Relaxed structures: amorphous Zr62La20Ta9Y9 oxide

A learned potential made each cell by melting and quenching, and DFT then relaxed it at 0 K.

A cell of the glass, with its volume free (La6O63Ta3Y3Zr21), relaxed in r2SCAN+rVV10:
96
Lattice="10.9379 0 0 0 10.9379 0 0 0 10.9379" pbc="T T T"
O 4.956 1.816 0.305
O 9.297 4.454 0.272
O 7.543 6.522 0.432
O 2.305 2.052 0.831
Zr 6.4 8.131 0.796
O 10.154 1.577 0.867
O 1.813 5.702 0.968
O 5.421 10.229 1.195
Zr 8.555 2.901 1.293
Zr 2.941 4.024 1.342
Zr 3.858 0.748 1.614
O 0.843 10.329 1.583
O 7.609 0.819 1.717
La 9.391 10.315 1.673
O 6.8 3.796 1.755
O 4.594 5.237 1.784
O 10.106 6.773 1.866
Zr 0.673 1.846 2.197
O 1.062 3.764 2.436
O 7.918 8.675 2.48
O 5.573 8.156 2.606
O 3.976 2.899 2.804
Zr 0.918 5.867 2.86
O 1.637 7.766 2.88
O 2.282 0.846 3.229
O 9.378 2.989 3.205
Y 3.827 7.172 3.342
Ta 8.995 7.343 3.347
Zr 6.175 10.046 3.349
O 5.015 0.72 3.418
Zr 5.6 4.188 3.359
O 7.884 5.807 3.361
Zr 1.399 9.691 3.521
O 10.511 0.658 3.578
O 10.242 8.907 3.847
O 3.387 9.434 3.776
O 2.542 5.403 3.885
O 10.375 6.024 4.375
O 5.374 5.82 4.462
Zr 8.867 4.589 4.644
O 7.924 10.783 4.601
Zr 9.072 1.54 4.74
Zr 3.569 1.821 4.668
O 7.263 3.283 4.724
O 5.67 9.394 5.129
O 8.405 7.713 5.193
O 4.764 3.342 5.301
O 2.003 2.836 5.598
O 3.623 7.412 5.56
O 1.495 9.862 5.554
O 10.13 3.148 5.655
Zr 9.283 9.468 5.709
Zr 3.58 9.365 5.949
O 4.021 0.498 6.084
O 10.124 0.412 6.23
La 3.276 5.253 6.209
La 6.291 7.248 6.292
O 8.322 5.284 6.421
Zr 6.379 3.663 6.749
O 7.893 1.99 6.888
Ta 0.606 3.012 6.904
La 6.223 0.074 7.138
O 10.475 8.69 7.234
O 1.006 4.78 7.278
O 5.429 5.314 7.281
O 7.935 9.351 7.266
Y 10.049 6.411 7.447
O 5.008 8.87 7.438
Zr 0.833 10.567 7.378
O 1.5 1.553 7.846
O 5.343 2.359 7.908
O 2.537 9.8 7.991
O 3.071 6.647 8.292
O 10.21 2.851 8.427
O 7.48 4.01 8.598
Ta 8.438 2.388 8.693
O 8.743 7.261 8.964
O 8.089 0.442 9.076
Zr 9.011 9.329 9.103
O 10.843 10.441 9.217
La 3.547 1.648 9.279
Y 4.004 8.786 9.337
O 5.269 10.824 9.304
O 0.085 6.026 9.415
Zr 2.083 5.99 9.797
O 3.354 4.252 10.228
O 2.139 7.958 10.416
O 7.518 2.395 10.475
O 5.123 7.283 10.514
La 6.011 4.812 10.619
O 7.614 9.505 10.709
Zr 1.152 9.613 10.669
Zr 6.587 0.511 10.777
Zr 9.522 6.414 10.819
O 10.156 8.614 10.824
O 2.959 10.606 10.79

A cell of the glass, with its volume free (La8O66Ta3Y3Zr21), relaxed in r2SCAN+rVV10:
101
Lattice="11.1264 0 0 0 11.1264 0 0 0 11.1264" pbc="T T T"
O 6.828 5.415 0.027
O 6.316 2.648 0.109
La 0.667 2.881 0.117
Zr 8.013 3.597 0.376
O 4.988 9.415 0.441
Zr 4.299 2.689 0.506
La 6.473 0.177 0.688
O 2.726 4.091 0.671
O 9.992 4.442 0.855
O 8.732 10.456 0.888
O 2.495 1.483 1.076
O 4.439 6.6 1.114
O 7.497 7.516 1.43
O 2.324 9.266 1.426
O 1.184 6.076 1.681
Zr 1.34 11.103 1.696
O 10.881 1.365 1.756
Ta 6.312 6.062 1.808
O 10.068 7.327 1.841
O 7.905 2.054 1.997
O 5.111 4.216 2.084
O 5.005 1.579 2.299
O 7.605 4.639 2.269
Zr 8.865 9.02 2.327
O 10.914 9.706 2.319
Zr 1.023 8.001 2.38
Y 4.413 8.633 2.446
Zr 10.505 5.369 2.599
O 6.674 9.801 2.651
La 3.106 5.096 2.951
Zr 6.398 2.972 3.175
Zr 9.461 1.513 3.251
O 5.629 6.937 3.395
O 2.679 7.514 3.533
O 1.874 10.978 3.591
O 10.083 3.547 3.723
O 8.88 10.733 3.855
Y 3.601 1.067 4.091
O 2.38 2.912 4.073
O 0.92 5.236 4.104
O 9.376 5.869 4.187
O 8.295 8.237 4.187
O 0.263 7.962 4.416
O 4.713 9.929 4.434
O 7.907 2.268 4.596
O 6.65 4.495 4.646
Zr 7.018 9.749 4.593
O 10.845 1.425 4.777
O 5.218 2.306 4.857
Zr 0.706 3.292 5.078
La 0.018 10.351 5.151
Zr 8.57 4.278 5.272
O 3.678 5.749 5.291
Zr 1.868 6.711 5.407
Y 5.837 6.245 5.564
Zr 9.578 7.32 5.632
O 6.031 8.467 6.083
O 6.854 11.017 6.215
Zr 6.475 1.831 6.301
Ta 4.313 9.507 6.341
O 3.623 0.119 6.433
O 8.142 6.107 6.363
O 1.62 4.817 6.451
O 2.841 8.363 6.453
O 9.383 9.127 6.491
O 1.348 2.214 6.725
O 10.157 4.036 6.693
O 0.253 6.958 6.821
O 7.754 3.149 7.055
O 5.513 5.027 7.368
O 0.848 10.663 7.375
La 3.545 3.815 7.491
O 5.109 1.959 7.763
Zr 0.353 5.135 8.025
O 9.86 1.029 8.117
La 7.6 9.329 8.07
Ta 0.714 1.206 8.211
O 4.988 9.701 8.227
Zr 9.152 2.939 8.468
Zr 3.959 0.539 8.732
La 0.74 8.639 8.744
O 0.02 3.221 8.947
O 2.449 1.847 8.987
O 2.094 4.973 9.049
Zr 6.252 5.542 9.129
O 7.373 7.244 9.078
O 2.701 10.075 9.306
O 10.849 6.479 9.352
O 4.679 6.86 9.447
O 8.285 4.493 9.478
O 9.767 9.205 9.624
O 7.58 11.053 9.583
O 4.585 4.26 9.928
Zr 3.987 8.717 10.036
O 0.386 0.561 10.15
Zr 9.473 0.018 10.276
O 2.329 7.571 10.261
O 4.587 0.947 10.519
O 9.119 2.154 10.465
Zr 3.227 5.72 10.567
La 9.042 6.811 10.63

A cell of the glass, with its volume free (La6O63Ta3Y3Zr21), relaxed in r2SCAN+rVV10:
96
Lattice="10.8138 0 0 0 10.8138 0 0 0 10.8138" pbc="T T T"
Zr 5.535 1.897 0.243
O 10.215 8.355 0.166
O 5.342 6.24 0.343
O 9.631 2.95 0.475
O 1.341 0.73 0.6
O 6.252 3.828 0.573
O 1.898 8.847 0.603
O 7.548 9.019 0.627
O 7.675 6.332 0.724
Zr 0.409 4.202 0.823
O 4.925 8.808 0.907
O 1.902 5.759 1.002
Zr 8.473 1.331 1.08
Zr 0.2 9.98 1.251
O 6.548 0.956 1.739
O 3.908 2.534 1.7
Ta 6.404 5.311 2
O 9.326 10.706 2.269
Zr 2.236 1.474 2.352
O 4.366 5.154 2.417
O 10.568 5.476 2.41
O 0.938 3.114 2.528
La 8.929 7.417 2.509
La 5.874 9.717 2.826
O 8.175 5.154 2.851
O 0.433 8.306 2.87
O 6.224 7.005 3.006
O 0.864 0.091 3.123
O 8.708 2.283 3.101
O 6.248 3.746 3.262
Y 1.734 6.052 3.292
O 3.364 10.582 3.331
Zr 4.262 3.528 3.643
Zr 9.792 4.087 3.742
O 3.049 7.739 3.74
O 7.924 9.111 3.874
Zr 9.876 0.689 4.136
Zr 1.761 9.229 4.161
O 5.334 1.628 4.263
O 2.779 2.151 4.262
Zr 7.156 2.418 4.612
O 3.101 4.891 4.685
Y 4.759 6.798 4.703
O 10.593 2.37 4.931
O 0.264 5.164 4.968
O 9.07 6.982 5.239
O 5.108 9.522 5.156
Zr 3.971 0.534 5.29
O 8.168 0.707 5.302
O 8.326 4.045 5.255
O 10.383 9.928 5.354
O 5.624 4.919 5.672
Zr 8.487 8.964 5.754
O 1.306 7.969 5.871
O 2.144 10.523 5.857
La 1.555 3.303 6.091
O 6.69 7.541 6.138
Zr 7.603 5.651 6.327
O 6.536 2.43 6.591
Zr 10.671 6.583 6.581
O 3.762 2.336 6.674
O 4.005 7.554 6.782
Zr 5.579 9.006 7.176
O 4.695 0.043 7.295
Zr 5.17 3.766 7.344
O 1.481 5.416 7.271
Zr 0.86 9.618 7.261
O 9.807 8.395 7.358
O 7.48 9.806 7.477
O 9.232 5.579 7.557
La 8.128 1.348 7.763
Ta 2.785 6.653 7.883
O 6.797 4.742 8.036
O 1.595 1.786 8.097
O 10.348 0.007 8.232
O 3.846 5.118 8.246
O 1.055 7.643 8.435
Zr 3.447 1.145 8.47
O 9.695 2.766 8.646
O 2.446 10.023 8.664
O 4.684 2.723 9.222
O 7.541 7.447 9.154
O 5.181 8.605 9.181
Y 8.938 9.158 9.337
Zr 0.216 1.692 9.604
La 8.381 4.812 9.71
O 3.03 7.059 9.759
O 7.293 1.499 10.093
O 10.51 5.631 10.304
O 4.151 0.452 10.376
O 1.593 3.227 10.382
Zr 3.558 9.299 10.356
Zr 1.003 7.162 10.525
O 9.72 0.223 10.625
Ta 6.395 7.756 10.641
La 3.753 4.702 10.738

A cell of the glass, with its volume free (La7O66Ta3Y4Zr21), relaxed in r2SCAN+rVV10:
101
Lattice="11.1381 0 0 0 11.1381 0 0 0 11.1381" pbc="T T T"
La 6.098 10.861 0.011
O 10.921 10.51 0.074
O 9.732 1.738 0.246
Zr 8.245 3.166 0.243
O 5.031 8.506 0.195
O 3.407 10.723 0.228
Zr 2.407 5.88 0.345
O 4.479 5.597 0.524
O 1.934 8.072 0.467
O 0.395 5.845 0.712
Zr 9.424 6.279 0.731
O 7.302 6.61 0.764
O 6.958 1.777 0.917
Zr 4.774 3.504 0.957
O 2.664 3.841 1.072
O 10.344 8.1 1.102
O 8.719 4.549 1.757
O 0.236 2.961 1.903
La 10.657 0.481 2.273
O 4.115 2.011 2.264
Zr 0.692 7.447 2.405
O 5.66 10.696 2.369
Y 3.496 11.036 2.385
O 6.004 4.045 2.459
O 2.319 6.299 2.481
O 1.053 9.547 2.694
Zr 6.664 5.987 2.817
Zr 2.161 2.937 2.855
O 10.282 6.22 2.987
O 1.769 0.996 3.195
Zr 10.068 3.946 3.246
La 6.642 1.776 3.259
O 8.955 10.563 3.298
O 5.089 6.969 3.385
O 7.74 7.628 3.4
O 9.067 2.255 3.49
O 0.821 3.905 4.167
La 6.154 9.092 4.178
O 3.339 3.823 4.253
O 3.365 9.79 4.262
O 1.076 7.836 4.643
Ta 1.507 9.699 4.575
O 7.313 5.367 4.719
La 3.296 6.188 4.656
O 6.994 0.106 4.858
La 9.278 6.99 5.046
O 0.004 10.901 4.965
Zr 9.042 10.972 5.205
O 5.47 2.144 5.329
O 9.909 4.618 5.284
Zr 3.796 2.927 6.048
O 8.628 9.192 6.006
Ta 0.394 3.828 6.063
O 10.422 2.091 6.159
O 1.778 2.43 6.24
O 5.774 7.323 6.216
O 4.574 4.875 6.267
Zr 6.017 0.654 6.617
O 1.701 5.101 6.611
Zr 6.56 5.478 6.574
O 1.625 9.852 6.574
O 5.597 9.852 6.579
O 8.177 0.799 6.99
O 3.836 0.896 6.95
O 10.605 7.342 7.032
O 3.095 7.418 7.017
Y 0.827 0.726 7.231
O 7.146 3.55 7.245
Zr 8.963 2.574 7.548
O 8.298 6.339 7.486
Zr 1.253 8.11 7.545
Zr 4.871 8.399 7.684
O 10.549 4.108 7.865
O 4.086 3.165 8.155
Y 3.333 5.365 8.204
Y 8.383 8.719 8.222
O 5.923 1.159 8.597
Zr 10.058 5.976 8.573
O 10.429 1.529 8.68
O 5.621 5.384 8.701
O 10.375 9.737 8.733
Zr 3.765 1.054 8.975
Zr 6.04 3.24 9.038
O 6.386 8.003 8.965
O 1.848 1.459 9.146
O 4.289 10.021 9.057
O 0.7 6.912 9.168
O 1.79 9.211 9.266
O 8.055 2.512 9.432
O 3.76 7.198 9.589
O 2.11 4.702 9.849
Zr 9.623 0.226 9.942
O 9.395 7.441 9.935
O 7.939 10.313 9.871
O 9.557 4.774 10.359
Zr 0.041 8.631 10.417
O 4.67 2.186 10.505
La 0.616 3.11 10.486
Zr 5.82 6.623 10.479
Ta 3.343 9.005 10.521
O 6.473 4.174 10.81

A cell of the glass, with its volume free (La7O65Ta3Y2Zr22), relaxed in r2SCAN+rVV10:
99
Lattice="10.9228 0 0 0 10.9228 0 0 0 10.9228" pbc="T T T"
Y 5.288 9.995 0.035
Zr 10.726 9.553 0.069
O 2.193 2.931 0.328
Zr 2.207 7.435 0.259
O 9.37 0.075 0.845
O 1.094 0.643 0.827
O 6.761 0.471 0.907
O 4.601 2.293 0.869
O 0.575 6.277 0.964
O 9.32 8.337 1.108
O 7.297 6.245 1.199
O 3.574 10.435 1.367
O 4.324 5.081 1.502
O 1.13 8.818 1.494
Zr 8.31 4.442 1.647
Zr 5.378 6.879 1.632
Zr 10.444 1.671 1.668
O 8.459 2.299 1.726
O 5.947 8.838 1.824
Zr 2.996 1.439 1.895
O 10.572 3.763 1.926
Zr 6.28 2.026 2.172
O 3.249 7.401 2.181
Y 7.859 9.768 2.255
O 6.728 3.881 2.8
La 10.755 7.366 3.03
Zr 2.978 9.271 3.042
O 4.723 1.222 3.253
O 2.404 2.805 3.351
O 9.126 5.204 3.416
O 2.108 0.165 3.51
O 7.302 0.663 3.55
O 10.783 1.711 3.638
O 5.832 6.658 3.589
O 9.542 9.268 3.571
La 3.312 5.079 3.863
Ta 10.582 3.846 3.955
O 0.807 5.346 3.998
O 1.708 8.264 4.357
O 4.406 9.387 4.505
Zr 5.699 0.208 4.766
O 6.983 9.388 4.825
Zr 1.784 1.561 4.94
La 9.476 10.9 5.005
O 9.118 3.159 5.052
O 4.921 4.14 5.106
La 7.193 4.491 5.122
Ta 6.011 7.762 5.195
O 4.186 6.867 5.41
O 0.679 3.199 5.515
O 7.594 6.824 5.646
O 6.137 1.981 5.751
O 3.442 1.321 6.12
Zr 2.62 7.772 6.123
O 0.52 0.594 6.379
O 2.725 4.397 6.367
O 1.129 6.621 6.713
Zr 4.293 3.231 6.802
O 10.082 9.153 6.844
O 5.663 10.651 6.84
O 8.367 0.593 6.906
O 2.528 9.617 6.954
La 10.07 2.653 7.234
O 5.827 7.998 7.151
La 9.779 6.689 7.313
O 8.829 4.602 7.387
Zr 6.726 1.573 7.649
O 6.218 3.732 7.606
Ta 3.923 10.868 7.751
La 7.724 9.392 7.938
Zr 0.654 10.011 7.875
Zr 2.095 5.236 8.126
O 3.392 6.874 8.093
O 4.766 1.551 8.417
O 2.295 0.525 8.707
O 3.655 3.911 8.691
O 7.71 6.538 8.716
O 8.227 2.518 8.784
O 0.952 3.372 8.773
O 4.468 9.559 8.947
Zr 7.424 4.499 9.047
O 0.203 5.78 9.014
Zr 5.186 7.246 8.967
O 7.095 0.229 9.321
O 10.677 0.199 9.309
O 9.538 8.531 9.47
O 5.569 5.401 9.814
O 1.304 8.763 9.758
Zr 1.216 1.707 9.894
O 6.726 8.401 10.093
O 2.405 5.441 10.345
Zr 8.154 1.512 10.583
O 10.274 2.511 10.64
Zr 8.36 7.238 10.589
Zr 4.061 4.054 10.725
Zr 0.312 4.666 10.696
O 9.111 5.156 10.678
O 4.257 7.689 10.798
O 7.063 3.305 10.892

A cell of the glass, with its volume free (La7O66Ta3Y4Zr21), relaxed in r2SCAN+rVV10:
101
Lattice="11.0532 0 0 0 11.0532 0 0 0 11.0532" pbc="T T T"
O 5.875 1.13 0.156
Zr 8.551 3.648 0.161
Zr 4.41 10.897 0.288
O 0.295 1.287 0.352
La 4.735 3.476 0.647
La 10.45 6.212 0.736
O 10.546 3.639 0.906
O 8.349 7.783 0.926
Zr 4.003 7.102 0.984
La 1.227 10.216 1.064
O 0.868 7.956 1.194
O 3.527 9.172 1.22
O 8.246 5.186 1.535
O 8.411 2.084 1.584
O 2.189 3.376 1.625
Ta 6.953 6.609 1.594
O 7.772 10.108 1.797
O 5.373 5.345 1.998
Zr 10.262 1.786 2.119
O 4.401 0.181 2.385
O 5.634 7.929 2.457
O 10.516 10.846 2.515
La 6.718 0.78 2.809
O 3.091 7.023 2.807
O 0.8 5.427 2.891
O 5.445 2.778 2.977
O 10.125 7.305 3.117
Zr 1.175 7.527 3.167
Y 9.129 9.186 3.345
Ta 1.668 3.694 3.423
Zr 4.011 9.349 3.381
O 1.892 9.496 3.468
O 10.736 3.1 3.551
O 7.196 6.215 3.566
O 1.935 1.804 3.931
Zr 5.918 4.509 3.897
O 3.442 4.185 4.1
O 5.991 9.659 4.319
O 7.805 3.746 4.523
La 9.885 5.231 4.503
O 8.618 0.769 4.614
Y 4.063 1.935 4.718
Zr 6.177 7.64 4.738
O 4.099 8.065 4.998
O 6.042 0.992 5.243
O 0.921 7.186 5.231
O 8.198 7.984 5.166
O 10.505 9.715 5.151
O 3.704 10.767 5.151
Y 1.457 10.992 5.185
O 1.146 4.369 5.273
O 5.392 5.795 5.479
La 2.973 6.048 5.723
O 5.493 3.372 5.791
Zr 7.389 2.327 5.885
Ta 9.285 10.962 6.176
Zr 5.397 10.279 6.368
O 10.935 1.042 6.528
O 2.667 1.893 6.636
O 7.542 10.134 6.599
O 10.084 3.953 6.801
Zr 0.165 8.179 6.798
O 6.07 8.164 6.83
Zr 0.931 3.132 6.903
O 1.515 9.76 7.062
O 8.485 1.265 7.342
O 9.762 6.743 7.253
Zr 8.11 8.1 7.265
Zr 5.664 4.698 7.391
O 7.306 3.47 7.649
O 2.228 4.601 7.64
O 9.753 9.491 7.591
O 7.26 6.002 7.722
O 5.26 0.798 7.89
O 4.256 9.321 7.956
O 4.418 6.2 8.135
O 1.539 7.364 8.111
Zr 8.897 4.801 8.2
Zr 3.508 1.774 8.538
O 4.686 3.378 8.635
Zr 2.356 9.263 8.828
O 1.154 2.345 8.851
Zr 5.376 7.912 8.933
La 10.451 0.62 9.12
Y 6.997 1.692 9.207
Zr 2.537 5.871 9.217
O 7.417 8.336 9.175
O 9.156 2.788 9.475
O 3.118 10.973 9.76
O 0.684 9.792 9.878
O 8.357 0 10.003
O 3.395 7.783 9.983
O 9.12 5.388 10.051
O 0.953 5.039 10.161
O 6.721 3.546 10.496
O 5.612 9.534 10.501
O 3.128 2.26 10.558
Zr 1.221 3.12 10.857
Zr 7.582 9.511 10.93
O 3.442 5.421 11.016
O 5.876 6.908 11.021
